Relaxed structures from a DFT study of these cases, among others:
- tricarbonyl(1,3-cyclohexadiene)ruthenium adsorbed on a full inhibitor layer of ethanol (bound by EtOH → C2H5O* + ½ H2; 5.7 per nm²) on bare Ru(0001)
- the reaction Ru(chd)(CO)3 → Ru(chd)(CO)2* + CO* (Ru(chd)(CO)3 = tricarbonyl(1,3-cyclohexadiene)ruthenium) at a full inhibitor layer of ethanol (bound by EtOH → C2H5O* + ½ H2; 5.7 per nm²) on bare Ru(0001)
- the reaction Ru(chd)(CO)3 → C9H7O3Ru* + H* (by C-H scission; Ru(chd)(CO)3 = tricarbonyl(1,3-cyclohexadiene)ruthenium) at a full inhibitor layer of ethanol (bound by EtOH → C2H5O* + ½ H2; 5.7 per nm²) on bare Ru(0001)
- the reaction [C2H5O]* + Ru(chd)(CO)3 → [C2H5O]Ru(chd)(CO)2* + CO (Ru(chd)(CO)3 = tricarbonyl(1,3-cyclohexadiene)ruthenium) at a full inhibitor layer of ethanol (bound by EtOH → C2H5O* + ½ H2; 5.7 per nm²) on bare Ru(0001)
- tricarbonyl(1,3-cyclohexadiene)ruthenium adsorbed on a full inhibitor layer of ethanol (bound by EtOH → C2H5O* + ½ H2; 5.7 per nm²), less one molecule per cell, on bare Ru(0001)
- the reaction Ru(chd)(CO)3 → C9H7O3Ru* + H* (by C-H scission; Ru(chd)(CO)3 = tricarbonyl(1,3-cyclohexadiene)ruthenium) at a full inhibitor layer of ethanol (bound by EtOH → C2H5O* + ½ H2; 5.7 per nm²), less one molecule per cell, on bare Ru(0001)
- the reaction Ru(chd)(CO)3 → Ru(chd)(CO)2* + CO* (Ru(chd)(CO)3 = tricarbonyl(1,3-cyclohexadiene)ruthenium) at a full inhibitor layer of ethanol (bound by EtOH → C2H5O* + ½ H2; 5.7 per nm²), less one molecule per cell, on bare Ru(0001)
- the reaction Ru(chd)(CO)3 → Ru(chd)(CO)3* (between the inhibitors; Ru(chd)(CO)3 = tricarbonyl(1,3-cyclohexadiene)ruthenium) at a full inhibitor layer of ethanol (bound by EtOH → C2H5O* + ½ H2; 5.7 per nm²), less one molecule per cell, on bare Ru(0001)

They can include metastable forms and reference structures, such as a clean host or a free molecule. Learned potentials proposed many of the starting structures, and made any amorphous part.

A slab (C25H48O11Ru101), relaxed in r2SCAN+rVV10 with the first 50 atoms held:
185
Lattice="13.485 0 0 -6.7425 11.6784 0 0 0 30" pbc="T T F"
Ru 0 1.557 6
Ru 2.697 1.557 6
Ru 5.394 1.557 6
Ru 8.091 1.557 6
Ru 10.788 1.557 6
Ru -1.349 3.893 6
Ru 1.348 3.893 6
Ru 4.045 3.893 6
Ru 6.742 3.893 6
Ru 9.439 3.893 6
Ru -2.697 6.229 6
Ru 0 6.229 6
Ru 2.697 6.229 6
Ru 5.394 6.229 6
Ru 8.091 6.229 6
Ru -4.046 8.564 6
Ru -1.349 8.564 6
Ru 1.348 8.564 6
Ru 4.045 8.564 6
Ru 6.742 8.564 6
Ru -5.394 10.9 6
Ru -2.697 10.9 6
Ru 0 10.9 6
Ru 2.697 10.9 6
Ru 5.394 10.9 6
Ru 1.348 0.779 8.126
Ru 4.045 0.779 8.126
Ru 6.742 0.779 8.126
Ru 9.439 0.779 8.126
Ru 12.136 0.779 8.126
Ru 0 3.114 8.126
Ru 2.697 3.114 8.126
Ru 5.394 3.114 8.126
Ru 8.091 3.114 8.126
Ru 10.788 3.114 8.126
Ru -1.349 5.45 8.126
Ru 1.348 5.45 8.126
Ru 4.045 5.45 8.126
Ru 6.742 5.45 8.126
Ru 9.439 5.45 8.126
Ru -2.697 7.786 8.126
Ru 0 7.786 8.126
Ru 2.697 7.786 8.126
Ru 5.394 7.786 8.126
Ru 8.091 7.786 8.126
Ru -4.046 10.121 8.126
Ru -1.349 10.121 8.126
Ru 1.348 10.121 8.126
Ru 4.045 10.121 8.126
Ru 6.742 10.121 8.126
Ru 0.019 1.544 10.246
Ru 2.68 1.552 10.249
Ru -1.356 3.907 10.244
Ru 4.051 3.903 10.245
Ru 0.002 6.229 10.223
Ru 8.091 6.24 10.243
Ru -4.059 8.56 10.24
Ru -1.33 8.566 10.248
Ru 4.041 8.562 10.243
Ru 6.748 8.555 10.244
Ru -0.005 10.898 10.248
Ru 2.703 10.894 10.248
Ru 5.406 1.553 10.256
Ru 8.088 1.571 10.259
Ru 10.777 1.55 10.251
Ru 1.356 3.9 10.275
Ru 6.741 3.886 10.256
Ru 9.439 3.885 10.251
Ru -2.696 6.217 10.271
Ru 2.705 6.221 10.263
Ru 5.394 6.218 10.279
Ru 1.343 8.567 10.262
Ru -5.393 10.913 10.299
Ru -2.693 10.905 10.256
Ru 5.388 10.902 10.253
Ru 4.055 0.825 12.299
Ru 6.781 0.751 12.317
Ru 9.407 0.75 12.31
Ru 12.119 0.82 12.298
Ru -0.027 3.093 12.278
Ru 2.747 3.122 12.303
Ru 5.359 3.095 12.312
Ru 10.836 3.09 12.306
Ru 8.095 3.162 12.324
Ru 9.417 5.425 12.297
Ru -1.333 5.471 12.305
Ru 1.348 5.461 12.327
Ru 4.024 5.491 12.31
Ru 6.769 5.453 12.315
Ru -2.725 7.819 12.285
Ru 0.026 7.758 12.32
Ru 2.701 7.782 12.29
Ru 5.379 7.802 12.321
Ru 8.083 7.78 12.29
Ru -4.009 10.087 12.299
Ru -1.382 10.085 12.316
Ru 1.35 10.131 12.314
Ru 4.084 10.08 12.315
Ru 6.727 10.091 12.293
Ru 1.348 0.764 12.394
O -1.332 2.373 13.849
O -0.059 6.211 13.844
O 4.03 2.392 13.873
O 8.176 4.666 13.894
O -2.68 9.304 13.861
O 5.273 9.284 13.893
O 1.349 11.646 13.855
O 1.411 0.811 14.383
H -5.35 10.498 14.931
H 6.562 11.284 14.91
H 3.914 4.773 15.07
H -3.487 6.265 15.096
C 4.927 9.034 15.248
C -5.863 11.452 15.163
C -1.312 2.499 15.264
C 3.901 2.63 15.275
H 0.968 4.281 15.305
C 8.522 4.714 15.274
C -0.132 6.124 15.27
H 3.937 8.562 15.254
C -2.608 9.341 15.281
H -1.466 11.147 15.308
C 1.271 11.556 15.27
H 6.495 1.379 15.441
H 5.503 4.061 15.366
H 8.361 6.855 15.401
H 5.993 7.179 15.395
H -3.207 11.398 15.384
H 10.185 1.739 15.48
H 2.843 2.52 15.529
H -1.555 3.541 15.51
H 9.271 3.934 15.46
H -1.115 5.72 15.538
H 0.61 10.716 15.511
H 8.133 2.002 15.575
H -0.291 2.291 15.592
C 4.444 3.994 15.63
H 1.949 5.726 15.55
H -1.783 8.688 15.593
H 11.447 0.519 15.673
C 9.076 6.068 15.652
H -0.072 7.14 15.674
H -3.54 8.925 15.682
C -2.393 10.762 15.738
H 2.271 11.314 15.652
C 7.486 1.169 15.849
H 4.455 1.846 15.805
C 0.991 5.261 15.79
H 6.947 8.609 15.837
H 4.846 9.998 15.77
C 11.179 1.555 15.893
H 7.626 4.475 15.861
C 5.958 8.148 15.904
H 1.509 8.466 16.249
C 1.009 0.064 16.651
H 4.327 4.186 16.701
H 9.288 6.114 16.724
H -2.336 10.819 16.829
H 2.05 0.241 16.927
H 0.429 0.94 16.943
H 7.422 1.114 16.939
H 0.915 5.13 16.872
H 11.145 1.692 16.977
H 5.719 7.989 16.959
H 3.233 6.848 17.182
C 2.007 8.655 17.194
H -6.099 10.887 17.229
C 2.976 7.761 17.707
H 0.809 10.339 17.778
C 1.668 9.741 18.068
H 3.226 11.206 18.065
O -1.666 7.664 18.217
C -0.568 7.703 18.549
C 2.775 10.496 18.772
H 4.818 9.751 18.876
C 3.475 8.092 19.009
Ru 1.266 7.808 19.078
C 3.837 9.53 19.317
H 4.095 7.342 19.49
C 1.348 5.958 19.563
H 2.348 11.096 19.578
O 1.431 4.851 19.848
H 3.953 9.65 20.395
C 1.042 8.571 20.814
O 0.967 9.088 21.833

A slab (C16H40O8Ru100), relaxed in r2SCAN+rVV10 with the first 50 atoms held:
164
Lattice="13.485 0 0 -6.7425 11.6784 0 0 0 25" pbc="T T F"
Ru 0 1.557 6
Ru 2.697 1.557 6
Ru 5.394 1.557 6
Ru 8.091 1.557 6
Ru 10.788 1.557 6
Ru -1.349 3.893 6
Ru 1.348 3.893 6
Ru 4.045 3.893 6
Ru 6.742 3.893 6
Ru 9.439 3.893 6
Ru -2.697 6.229 6
Ru 0 6.229 6
Ru 2.697 6.229 6
Ru 5.394 6.229 6
Ru 8.091 6.229 6
Ru -4.046 8.564 6
Ru -1.349 8.564 6
Ru 1.348 8.564 6
Ru 4.045 8.564 6
Ru 6.742 8.564 6
Ru -5.394 10.9 6
Ru -2.697 10.9 6
Ru 0 10.9 6
Ru 2.697 10.9 6
Ru 5.394 10.9 6
Ru 1.348 0.779 8.126
Ru 4.045 0.779 8.126
Ru 6.742 0.779 8.126
Ru 9.439 0.779 8.126
Ru 12.136 0.779 8.126
Ru 0 3.114 8.126
Ru 2.697 3.114 8.126
Ru 5.394 3.114 8.126
Ru 8.091 3.114 8.126
Ru 10.788 3.114 8.126
Ru -1.349 5.45 8.126
Ru 1.348 5.45 8.126
Ru 4.045 5.45 8.126
Ru 6.742 5.45 8.126
Ru 9.439 5.45 8.126
Ru -2.697 7.786 8.126
Ru 0 7.786 8.126
Ru 2.697 7.786 8.126
Ru 5.394 7.786 8.126
Ru 8.091 7.786 8.126
Ru -4.046 10.121 8.126
Ru -1.349 10.121 8.126
Ru 1.348 10.121 8.126
Ru 4.045 10.121 8.126
Ru 6.742 10.121 8.126
Ru 0.019 1.545 10.245
Ru 2.68 1.552 10.249
Ru -1.355 3.91 10.246
Ru 4.051 3.903 10.245
Ru 0.001 6.227 10.223
Ru 8.091 6.241 10.243
Ru -4.059 8.559 10.24
Ru -1.332 8.567 10.246
Ru 4.042 8.562 10.243
Ru 6.747 8.554 10.246
Ru -0.004 10.898 10.249
Ru 2.703 10.896 10.247
Ru 5.407 1.552 10.257
Ru 8.089 1.571 10.261
Ru 10.777 1.551 10.253
Ru 1.357 3.9 10.272
Ru 6.741 3.886 10.256
Ru 9.439 3.885 10.252
Ru -2.692 6.216 10.275
Ru 2.706 6.22 10.262
Ru 5.395 6.22 10.279
Ru 1.344 8.568 10.259
Ru -5.395 10.912 10.298
Ru -2.693 10.905 10.255
Ru 5.387 10.903 10.254
Ru 6.782 0.75 12.32
Ru 9.406 0.747 12.312
Ru 4.055 0.823 12.299
Ru 12.119 0.818 12.299
Ru -0.028 3.092 12.276
Ru 2.746 3.124 12.303
Ru 5.359 3.093 12.311
Ru 10.837 3.093 12.308
Ru 8.095 3.159 12.324
Ru 9.417 5.425 12.298
Ru -1.329 5.474 12.313
Ru 1.35 5.459 12.327
Ru 4.026 5.488 12.31
Ru 6.772 5.451 12.314
Ru -2.725 7.817 12.286
Ru 0.024 7.759 12.313
Ru 2.702 7.78 12.287
Ru 5.376 7.803 12.327
Ru 8.082 7.781 12.291
Ru -4.007 10.085 12.297
Ru -1.38 10.085 12.314
Ru 1.351 10.13 12.313
Ru 4.088 10.079 12.314
Ru 6.73 10.092 12.29
Ru 1.347 0.765 12.392
O -1.318 2.397 13.848
O -0.018 6.253 13.849
O 4.026 2.388 13.871
O 8.163 4.678 13.893
O -2.691 9.306 13.862
O 5.216 9.271 13.913
O 1.36 11.635 13.863
O 1.404 0.8 14.382
H -5.429 10.485 14.919
H 6.511 11.325 14.9
H 3.952 4.775 15.043
H -3.591 6.378 15.106
H 3.768 8.635 15.219
C -5.908 11.455 15.154
C -1.253 2.601 15.254
C 3.901 2.636 15.271
H 5.525 4.037 15.348
C 8.473 4.776 15.279
C 0.014 6.343 15.277
H 8.222 6.911 15.317
C 4.785 9.051 15.25
C -2.669 9.367 15.282
H -1.465 11.133 15.328
H -3.202 11.442 15.319
C 1.325 11.593 15.286
H 6.5 1.37 15.432
H -1.462 3.662 15.444
H 5.77 7.155 15.442
H 8.12 2.051 15.487
H 2.84 2.545 15.525
H 9.25 4.035 15.505
H 1.039 4.463 15.48
H 2.093 5.883 15.479
H 0.16 7.397 15.538
H 10.232 1.907 15.577
H -0.226 2.384 15.563
C 4.466 3.994 15.613
C 8.957 6.164 15.629
H -1.88 8.693 15.638
H 0.707 10.738 15.584
H 2.345 11.414 15.643
H -0.965 6.029 15.657
H -3.633 8.993 15.651
C -2.425 10.789 15.72
H 11.471 0.664 15.78
C 7.509 1.211 15.821
H 4.442 1.848 15.806
C 1.133 5.495 15.829
H 4.739 10.024 15.758
H 7.575 4.516 15.852
C 11.236 1.716 15.96
C 5.733 8.116 15.963
H 6.74 8.541 15.981
C 0.974 0.059 16.643
H 4.351 4.206 16.68
H 9.117 6.255 16.708
H -2.413 10.867 16.811
H 2.019 0.21 16.914
H 0.417 0.95 16.936
H 7.475 1.204 16.913
H 1.122 5.503 16.923
H 11.246 1.9 17.038
H 5.407 7.949 16.993
H -6.156 10.892 17.22

A slab (C25H48O11Ru101), relaxed in r2SCAN+rVV10 with the first 50 atoms held:
185
Lattice="13.485 0 0 -6.7425 11.6784 0 0 0 30" pbc="T T F"
Ru 0 1.557 6
Ru 2.697 1.557 6
Ru 5.394 1.557 6
Ru 8.091 1.557 6
Ru 10.788 1.557 6
Ru -1.349 3.893 6
Ru 1.348 3.893 6
Ru 4.045 3.893 6
Ru 6.742 3.893 6
Ru 9.439 3.893 6
Ru -2.697 6.229 6
Ru 0 6.229 6
Ru 2.697 6.229 6
Ru 5.394 6.229 6
Ru 8.091 6.229 6
Ru -4.046 8.564 6
Ru -1.349 8.564 6
Ru 1.348 8.564 6
Ru 4.045 8.564 6
Ru 6.742 8.564 6
Ru -5.394 10.9 6
Ru -2.697 10.9 6
Ru 0 10.9 6
Ru 2.697 10.9 6
Ru 5.394 10.9 6
Ru 1.348 0.779 8.126
Ru 4.045 0.779 8.126
Ru 6.742 0.779 8.126
Ru 9.439 0.779 8.126
Ru 12.136 0.779 8.126
Ru 0 3.114 8.126
Ru 2.697 3.114 8.126
Ru 5.394 3.114 8.126
Ru 8.091 3.114 8.126
Ru 10.788 3.114 8.126
Ru -1.349 5.45 8.126
Ru 1.348 5.45 8.126
Ru 4.045 5.45 8.126
Ru 6.742 5.45 8.126
Ru 9.439 5.45 8.126
Ru -2.697 7.786 8.126
Ru 0 7.786 8.126
Ru 2.697 7.786 8.126
Ru 5.394 7.786 8.126
Ru 8.091 7.786 8.126
Ru -4.046 10.121 8.126
Ru -1.349 10.121 8.126
Ru 1.348 10.121 8.126
Ru 4.045 10.121 8.126
Ru 6.742 10.121 8.126
Ru 2.697 1.555 10.222
Ru 8.081 1.569 10.233
Ru 4.037 3.9 10.242
Ru 6.742 3.865 10.237
Ru 9.438 3.887 10.232
Ru -2.701 6.209 10.248
Ru -0.001 6.226 10.212
Ru 5.371 6.234 10.226
Ru 8.109 6.24 10.231
Ru -4.063 8.569 10.245
Ru -1.324 8.575 10.242
Ru -2.691 10.905 10.248
Ru 0.001 10.897 10.241
Ru 2.713 10.882 10.236
Ru 0.04 1.54 10.262
Ru 5.391 1.567 10.264
Ru 10.805 1.567 10.265
Ru -1.348 3.893 10.269
Ru 1.367 3.896 10.282
Ru 2.69 6.217 10.265
Ru 1.347 8.57 10.267
Ru 4.05 8.571 10.255
Ru 6.747 8.556 10.266
Ru -5.395 10.898 10.272
Ru 5.387 10.885 10.255
Ru -2.7 7.759 12.237
Ru 9.376 0.74 12.267
Ru 4.051 0.796 12.285
Ru 6.75 0.757 12.291
Ru 12.127 0.797 12.271
Ru 8.122 3.122 12.28
Ru 9.463 5.421 12.276
Ru -1.327 5.499 12.291
Ru 4.059 5.453 12.314
Ru 6.706 5.462 12.292
Ru 0.001 7.766 12.3
Ru 2.726 7.776 12.299
Ru 5.358 7.774 12.291
Ru 8.114 7.767 12.326
Ru -3.967 10.068 12.311
Ru -1.404 10.115 12.309
Ru 4.04 10.091 12.348
Ru 1.324 10.162 12.296
Ru 6.755 10.155 12.31
Ru -0.062 3.067 12.357
Ru 2.723 3.063 12.408
Ru 10.789 3.103 12.425
Ru 1.327 5.513 12.408
Ru 1.354 0.685 12.477
Ru 5.44 3.192 12.505
C 1.402 3.926 13.69
O 8.111 0.043 13.826
O 9.344 3.891 13.816
O 2.848 1.455 13.867
O 12.159 2.273 13.892
O -0.149 6.309 13.869
O -2.646 9.891 14.048
O -6.467 11.368 14
C 7.152 6.238 14.055
H -2.713 7.773 14.265
O 3.88 10.157 14.327
C 5.915 3.1 14.482
O 7.972 7.027 14.513
H 2.908 8.338 14.542
Ru 5.6 5.124 14.607
C -2.422 8.725 14.812
O 1.27 3.9 14.893
H 4.637 8.352 14.916
H -1.348 8.648 14.999
C 3.723 8.965 15.011
H -4.803 10.675 15
C 9.223 3.789 15.238
H 6.924 8.96 15.18
C -5.837 10.963 15.209
C 8.162 0.065 15.253
H 11.585 0.185 15.339
C 3.041 1.689 15.286
C -1.06 2.158 15.293
O 6.185 2.263 15.278
H 3.674 2.565 15.321
C -0.335 6.234 15.286
H -2.791 11.424 15.345
H 0.001 1.925 15.382
H -0.655 11.271 15.431
H 9.541 2.783 15.515
H 8.164 3.897 15.475
H -1.306 6.675 15.512
H 0.418 9.868 15.46
H 2.402 11.366 15.533
H 8.057 1.102 15.572
H -2.397 4.764 15.591
H -0.363 5.178 15.555
H 0.925 7.933 15.629
H 2.071 1.965 15.693
H 9.687 5.839 15.66
H 3.581 6.692 15.654
H -1.209 3.139 15.753
C 6.892 9.826 15.843
C 0.3 10.9 15.799
H 0.919 0.151 15.88
H 3.063 4.308 15.868
C 10.054 4.844 15.915
H 1.7 6.36 15.886
H -4.271 8.666 15.921
C 3.68 0.54 16.037
C 11.595 1.086 15.952
C 0.78 6.925 16.016
H 5.856 10.107 16.006
H 10.562 1.391 16.114
C 4.299 6.009 16.073
C -3.201 8.702 16.11
C 4.028 4.64 16.227
H 5.981 7.413 16.204
C 5.638 6.399 16.35
H 4.593 0.869 16.531
C 3.38 9.202 16.482
H 2.349 9.528 16.604
C 6.524 5.34 16.671
H 7.577 5.603 16.686
H -2.93 7.812 16.683
H -2.961 9.581 16.709
H 3.009 0.123 16.788
H 7.343 9.556 16.802
H 12.026 0.847 16.929
H 4.028 9.979 16.891
H 0.293 10.916 16.893
H 10.018 4.719 17.001
H 0.557 6.987 17.084
H 3.519 8.298 17.075
H 4.511 2.808 17.236
H 6.731 3.345 17.395
C 4.631 3.879 17.383
C 6.11 4.223 17.584
H 4.051 4.129 18.281
H 6.306 4.525 18.621

A slab (C16H40O8Ru100), relaxed in r2SCAN+rVV10 with the first 50 atoms held:
164
Lattice="13.485 0 0 -6.7425 11.6784 0 0 0 25" pbc="T T F"
Ru 0 1.557 6
Ru 2.697 1.557 6
Ru 5.394 1.557 6
Ru 8.091 1.557 6
Ru 10.788 1.557 6
Ru -1.349 3.893 6
Ru 1.348 3.893 6
Ru 4.045 3.893 6
Ru 6.742 3.893 6
Ru 9.439 3.893 6
Ru -2.697 6.229 6
Ru 0 6.229 6
Ru 2.697 6.229 6
Ru 5.394 6.229 6
Ru 8.091 6.229 6
Ru -4.046 8.564 6
Ru -1.349 8.564 6
Ru 1.348 8.564 6
Ru 4.045 8.564 6
Ru 6.742 8.564 6
Ru -5.394 10.9 6
Ru -2.697 10.9 6
Ru 0 10.9 6
Ru 2.697 10.9 6
Ru 5.394 10.9 6
Ru 1.348 0.779 8.126
Ru 4.045 0.779 8.126
Ru 6.742 0.779 8.126
Ru 9.439 0.779 8.126
Ru 12.136 0.779 8.126
Ru 0 3.114 8.126
Ru 2.697 3.114 8.126
Ru 5.394 3.114 8.126
Ru 8.091 3.114 8.126
Ru 10.788 3.114 8.126
Ru -1.349 5.45 8.126
Ru 1.348 5.45 8.126
Ru 4.045 5.45 8.126
Ru 6.742 5.45 8.126
Ru 9.439 5.45 8.126
Ru -2.697 7.786 8.126
Ru 0 7.786 8.126
Ru 2.697 7.786 8.126
Ru 5.394 7.786 8.126
Ru 8.091 7.786 8.126
Ru -4.046 10.121 8.126
Ru -1.349 10.121 8.126
Ru 1.348 10.121 8.126
Ru 4.045 10.121 8.126
Ru 6.742 10.121 8.126
Ru 2.687 1.557 10.233
Ru -1.35 3.902 10.234
Ru 6.742 3.892 10.245
Ru 0.004 6.226 10.245
Ru -4.061 8.557 10.235
Ru 1.338 8.554 10.248
Ru 4.049 8.568 10.24
Ru -0.008 10.897 10.24
Ru 2.712 10.899 10.237
Ru 0.021 1.546 10.262
Ru 5.39 1.552 10.259
Ru 8.082 1.57 10.25
Ru 10.778 1.555 10.259
Ru 1.362 3.897 10.277
Ru 4.038 3.906 10.253
Ru 9.424 3.903 10.253
Ru -2.708 6.216 10.252
Ru 2.699 6.224 10.25
Ru 5.387 6.225 10.258
Ru 8.1 6.233 10.253
Ru -1.33 8.578 10.258
Ru 6.748 8.569 10.26
Ru -5.402 10.906 10.278
Ru -2.692 10.912 10.255
Ru 5.388 10.897 10.282
Ru 4.042 0.818 12.301
Ru 6.747 0.778 12.314
Ru 9.376 0.762 12.303
Ru 12.094 0.813 12.3
Ru -0.064 3.124 12.297
Ru 2.699 3.141 12.314
Ru 5.425 3.149 12.29
Ru 8.064 3.124 12.289
Ru 10.799 3.091 12.288
Ru -1.355 5.448 12.27
Ru 4.064 5.417 12.3
Ru 1.348 5.504 12.344
Ru 6.717 5.453 12.3
Ru 0.029 7.722 12.326
Ru -2.692 7.757 12.258
Ru 2.748 7.842 12.3
Ru 5.444 7.771 12.282
Ru 8.062 7.797 12.295
Ru -3.982 10.059 12.319
Ru -1.421 10.125 12.33
Ru 4.029 10.054 12.341
Ru 1.316 10.16 12.267
Ru 6.763 10.155 12.337
Ru 9.423 5.437 12.362
Ru 1.334 0.732 12.462
O 8.077 0 13.844
O 2.764 1.687 13.821
O -1.376 2.469 13.866
O 3.203 8.971 14.03
O -6.419 11.345 14.043
O 0.784 6.641 14.057
O -2.672 9.933 14.078
O 9.518 5.326 14.341
H -2.985 7.846 14.315
H 7.482 5.386 14.739
H -1.088 5.972 14.714
H 5.005 8.242 14.78
C -2.492 8.731 14.815
H -1.424 8.51 14.88
C -0.02 5.966 15.02
H 0.293 4.916 15.066
C 8.454 5.759 15.135
H 8.37 6.864 15.106
C 3.937 8.319 15.062
H 7.697 9.683 15.074
C 2.86 1.973 15.23
H 3.554 7.296 15.168
C -5.753 10.775 15.173
H -4.695 11.058 15.154
H 5.001 1.835 15.306
H 9.905 2.073 15.318
C -1.535 2.685 15.264
H 2.836 3.061 15.345
H 0.641 9.574 15.291
H -0.685 10.755 15.319
C 1.285 11.608 15.268
H -1.782 3.741 15.424
H 11.072 0.756 15.545
H 4.158 0.307 15.603
H 7.734 0.917 15.643
H 2.293 11.383 15.622
H 1.972 1.555 15.711
H -0.574 2.469 15.746
C 0.316 10.536 15.697
C 4.13 1.382 15.789
C 10.852 1.798 15.79
C -3.083 8.815 16.209
H -4.167 8.912 16.186
H 4.095 10.117 16.23
C 0.14 6.609 16.383
H -0.168 7.655 16.371
C 3.784 9.08 16.361
H 6.037 10.838 16.5
C -6.421 11.198 16.462
H 0.304 0.606 16.567
H 8.628 4.179 16.585
C 8.642 5.27 16.559
H 1.187 6.566 16.689
H 2.74 9.073 16.683
H -2.661 9.675 16.735
H -2.832 7.91 16.766
H 0.279 10.468 16.788
H 4.191 1.563 16.866
H 10.75 1.898 16.874
H 9.604 5.608 16.951
H -0.463 6.078 17.125
H 4.396 8.628 17.146
H 7.847 5.647 17.209
H -5.879 10.78 17.316

A slab (C25H48O11Ru101), relaxed in r2SCAN+rVV10 with the first 50 atoms held:
185
Lattice="13.485 0 0 -6.7425 11.6784 0 0 0 30" pbc="T T F"
Ru 0 1.557 6
Ru 2.697 1.557 6
Ru 5.394 1.557 6
Ru 8.091 1.557 6
Ru 10.788 1.557 6
Ru -1.349 3.893 6
Ru 1.348 3.893 6
Ru 4.045 3.893 6
Ru 6.742 3.893 6
Ru 9.439 3.893 6
Ru -2.697 6.229 6
Ru 0 6.229 6
Ru 2.697 6.229 6
Ru 5.394 6.229 6
Ru 8.091 6.229 6
Ru -4.046 8.564 6
Ru -1.349 8.564 6
Ru 1.348 8.564 6
Ru 4.045 8.564 6
Ru 6.742 8.564 6
Ru -5.394 10.9 6
Ru -2.697 10.9 6
Ru 0 10.9 6
Ru 2.697 10.9 6
Ru 5.394 10.9 6
Ru 1.348 0.779 8.126
Ru 4.045 0.779 8.126
Ru 6.742 0.779 8.126
Ru 9.439 0.779 8.126
Ru 12.136 0.779 8.126
Ru 0 3.114 8.126
Ru 2.697 3.114 8.126
Ru 5.394 3.114 8.126
Ru 8.091 3.114 8.126
Ru 10.788 3.114 8.126
Ru -1.349 5.45 8.126
Ru 1.348 5.45 8.126
Ru 4.045 5.45 8.126
Ru 6.742 5.45 8.126
Ru 9.439 5.45 8.126
Ru -2.697 7.786 8.126
Ru 0 7.786 8.126
Ru 2.697 7.786 8.126
Ru 5.394 7.786 8.126
Ru 8.091 7.786 8.126
Ru -4.046 10.121 8.126
Ru -1.349 10.121 8.126
Ru 1.348 10.121 8.126
Ru 4.045 10.121 8.126
Ru 6.742 10.121 8.126
Ru 2.696 1.556 10.222
Ru 8.08 1.569 10.234
Ru 4.038 3.901 10.242
Ru 6.743 3.865 10.237
Ru 9.439 3.886 10.233
Ru -2.701 6.209 10.249
Ru 0 6.226 10.212
Ru 5.371 6.234 10.226
Ru 8.11 6.24 10.23
Ru -4.063 8.569 10.244
Ru -1.324 8.575 10.242
Ru -2.692 10.906 10.249
Ru 0.002 10.897 10.241
Ru 2.712 10.883 10.236
Ru 0.038 1.54 10.26
Ru 5.39 1.567 10.265
Ru 10.804 1.567 10.265
Ru -1.347 3.895 10.268
Ru 1.368 3.897 10.281
Ru 2.691 6.217 10.266
Ru 1.347 8.57 10.267
Ru 4.051 8.572 10.255
Ru 6.747 8.556 10.264
Ru -5.395 10.898 10.271
Ru 5.386 10.885 10.254
Ru -2.699 7.759 12.237
Ru 9.374 0.74 12.269
Ru 4.047 0.798 12.285
Ru 6.748 0.757 12.292
Ru 12.125 0.798 12.269
Ru 8.122 3.122 12.282
Ru 9.463 5.42 12.276
Ru -1.326 5.499 12.291
Ru 4.06 5.451 12.316
Ru 6.707 5.462 12.29
Ru 0.002 7.766 12.3
Ru 2.727 7.776 12.299
Ru 5.36 7.774 12.291
Ru 8.114 7.768 12.325
Ru -3.966 10.068 12.312
Ru -1.405 10.117 12.311
Ru 4.04 10.091 12.348
Ru 1.324 10.161 12.297
Ru 6.752 10.154 12.305
Ru -0.063 3.067 12.356
Ru 2.724 3.065 12.404
Ru 10.789 3.103 12.425
Ru 1.326 5.511 12.412
Ru 1.348 0.685 12.472
Ru 5.442 3.191 12.508
C 1.403 3.922 13.691
O 8.113 0.04 13.831
O 9.343 3.888 13.818
O 2.834 1.462 13.862
O 12.166 2.269 13.894
O -0.143 6.307 13.87
O -6.472 11.364 13.995
C 7.159 6.238 14.056
O -2.647 9.895 14.051
H -2.726 7.774 14.254
O 3.894 10.158 14.327
C 5.924 3.1 14.481
O 7.986 7.021 14.513
Ru 5.603 5.132 14.605
H 2.908 8.349 14.556
C -2.412 8.721 14.798
O 1.284 3.885 14.895
H 4.641 8.346 14.902
H -4.804 10.623 14.944
H -1.334 8.633 14.958
C 3.736 8.968 15.014
H 4.466 0.084 15.235
C 9.207 3.782 15.237
H 6.893 8.951 15.153
C -5.824 10.935 15.185
C 8.195 0.046 15.258
C 3.072 1.685 15.273
C -1.026 2.146 15.288
O 6.201 2.272 15.284
H 3.68 2.58 15.301
C -0.334 6.212 15.285
H 11.564 0.196 15.357
H 0.03 1.883 15.353
H 0.556 9.797 15.435
H 9.494 2.766 15.511
H 8.149 3.917 15.466
H -0.381 5.153 15.535
H -1.299 6.665 15.514
H -0.586 11.139 15.513
H 2.461 11.399 15.511
H 8.037 1.072 15.594
H -2.39 4.704 15.627
H 2.114 1.918 15.737
H 9.72 5.816 15.669
H 3.579 6.698 15.653
H 0.96 7.88 15.669
H -1.136 3.13 15.751
C 6.896 9.81 15.826
C 0.402 10.807 15.82
H 0.969 0.116 15.864
C 3.791 0.549 15.947
H 3.072 4.311 15.87
C 10.057 4.811 15.931
H 1.698 6.285 15.904
C 11.614 1.099 15.968
C 0.79 6.868 16.035
H -4.231 8.687 15.958
H 5.871 10.112 16.016
C 4.302 6.018 16.071
C -3.155 8.688 16.117
H 10.597 1.438 16.156
C 4.036 4.649 16.229
H 5.979 7.427 16.198
C 5.639 6.412 16.346
H -3.624 11.464 16.325
C 3.421 9.205 16.491
H 2.394 9.531 16.635
C 6.529 5.358 16.671
H 7.582 5.624 16.685
H -2.895 7.778 16.662
H -2.869 9.544 16.729
H 4.385 0.929 16.779
H 7.363 9.519 16.772
H 12.062 0.848 16.934
H 4.077 9.981 16.889
H 0.443 10.785 16.913
H 9.995 4.687 17.016
H 0.557 6.917 17.102
H 3.571 8.301 17.081
H 4.53 2.824 17.236
H 6.743 3.369 17.407
C 4.641 3.895 17.386
C 6.118 4.245 17.589
H 4.057 4.138 18.283
H 6.31 4.554 18.625
